Relaxed structures: Pm-3m SrTl(100) on Fm-3m Cu(100)

2 cells of SrTl(100) on 5 of Cu(100), with [01-1] along [01-3]; the film is strained by −1.1% and −1.1% in the plane and +1.1% along its normal. The learned potential PET-MAD placed the film on the substrate, for up to three pairs of terminations. DFT then relaxed up to 6 Å on each side of the interface, with the rest of the substrate held and the rest of the film rigid, and the same atoms of each slab alone.

The interface (35 Cu, 6 Sr and 6 Tl atoms), relaxed in r2SCAN+rVV10:
47
Lattice="2.5239 5.0479 0 -5.0479 2.5239 0 0 0 35.84" pbc="T T F"
Cu -2.524 2.523 6.674
Cu 0 2.523 6.674
Cu -2.524 5.047 6.674
Cu 0 5.047 6.674
Cu -2.524 7.57 6.674
Cu -1.263 1.261 8.392
Cu -3.787 3.784 8.392
Cu -1.263 3.784 8.392
Cu 1.261 3.784 8.392
Cu -1.263 6.308 8.392
Cu 0.001 0.001 10.169
Cu -2.523 2.525 10.169
Cu 0.001 2.525 10.169
Cu -2.523 5.049 10.169
Cu 0.001 5.049 10.169
Cu -1.262 1.262 11.923
Cu -3.786 3.786 11.923
Cu -1.262 3.786 11.923
Cu 1.262 3.786 11.923
Cu -1.262 6.31 11.923
Cu 0.001 0.001 13.684
Cu -2.517 2.518 13.698
Cu 0 2.521 13.703
Cu -2.523 5.051 13.701
Cu -0.007 5.054 13.698
Cu -3.795 3.746 15.448
Cu 1.276 3.826 15.448
Cu -1.273 1.258 15.492
Cu -1.263 3.788 15.465
Cu -1.253 6.313 15.495
Cu 0.053 2.594 17.13
Cu -2.577 4.977 17.144
Cu -0.002 0.005 17.284
Cu -2.524 2.525 17.308
Cu 0 5.044 17.308
Tl -0.838 1.655 19.314
Tl -1.664 5.954 19.31
Sr -3.111 3.328 21.113
Sr 0.608 4.281 21.114
Tl -0.705 1.824 23.184
Tl -1.797 5.788 23.183
Sr -3.144 3.175 25.207
Sr 0.642 4.437 25.207
Tl -0.619 1.914 27.355
Tl -1.881 5.7 27.355
Sr -3.144 3.172 29.223
Sr 0.642 4.434 29.223

The strained slab of Pm-3m SrTl(100) alone (6 Sr and 6 Tl atoms), relaxed in r2SCAN+rVV10:
12
Lattice="2.5239 5.0479 0 -5.0479 2.5239 0 0 0 24" pbc="T T F"
Tl -0.755 1.988 6.949
Tl -1.738 5.624 6.948
Sr -3.2 3.186 8.923
Sr 0.706 4.429 8.924
Tl -0.64 1.991 10.899
Tl -1.855 5.624 10.899
Sr -3.142 3.177 13.026
Sr 0.644 4.439 13.026
Tl -0.617 1.916 15.173
Tl -1.879 5.702 15.173
Sr -3.142 3.174 17.041
Sr 0.644 4.436 17.041

The interface (35 Cu, 6 Sr and 6 Tl atoms), relaxed in r2SCAN+rVV10:
47
Lattice="2.5239 5.0479 0 -5.0479 2.5239 0 0 0 38.4" pbc="T T F"
Cu -2.524 2.523 7.55
Cu 0 2.523 7.55
Cu -2.524 5.047 7.55
Cu 0 5.047 7.55
Cu -2.524 7.57 7.55
Cu -1.263 1.261 9.268
Cu -3.787 3.784 9.268
Cu -1.263 3.784 9.268
Cu 1.261 3.784 9.268
Cu -1.263 6.308 9.268
Cu 0.001 0.001 11.046
Cu -2.523 2.525 11.046
Cu 0.001 2.525 11.046
Cu -2.523 5.049 11.046
Cu 0.001 5.049 11.046
Cu -1.262 1.262 12.8
Cu -3.786 3.786 12.8
Cu -1.262 3.786 12.8
Cu 1.262 3.786 12.8
Cu -1.262 6.31 12.8
Cu 0 0.003 14.587
Cu -2.52 2.525 14.583
Cu -0.004 2.526 14.583
Cu -2.525 5.045 14.584
Cu -0.001 5.047 14.581
Cu 1.233 3.79 16.338
Cu -1.242 6.296 16.334
Cu -1.26 1.284 16.37
Cu -3.779 3.792 16.354
Cu -1.267 3.771 16.388
Cu -2.504 7.556 18
Cu -2.55 5.078 18.053
Cu 0.005 5.051 18.127
Cu -2.539 2.501 18.179
Cu 0.008 2.532 18.197
Sr -0.559 0.482 20.739
Sr -1.739 4.219 20.73
Tl -3.102 1.742 22.771
Tl 0.8 2.96 22.767
Sr -0.536 0.467 24.798
Sr -1.769 4.237 24.797
Tl -3.045 1.722 26.858
Tl 0.74 2.984 26.858
Sr -0.521 0.459 28.828
Sr -1.783 4.245 28.828
Tl -3.043 1.715 30.825
Tl 0.742 2.977 30.825

The strained slab of Pm-3m SrTl(100) alone (6 Sr and 6 Tl atoms), relaxed in r2SCAN+rVV10:
12
Lattice="2.5239 5.0479 0 -5.0479 2.5239 0 0 0 24" pbc="T T F"
Sr -0.526 0.466 6.962
Sr -1.79 4.25 6.96
Tl -3.051 1.724 8.781
Tl 0.735 2.992 8.78
Sr -0.526 0.464 10.966
Sr -1.79 4.249 10.966
Tl -3.051 1.726 13.094
Tl 0.735 2.988 13.094
Sr -0.527 0.463 15.065
Sr -1.789 4.249 15.065
Tl -3.049 1.72 17.061
Tl 0.737 2.982 17.061
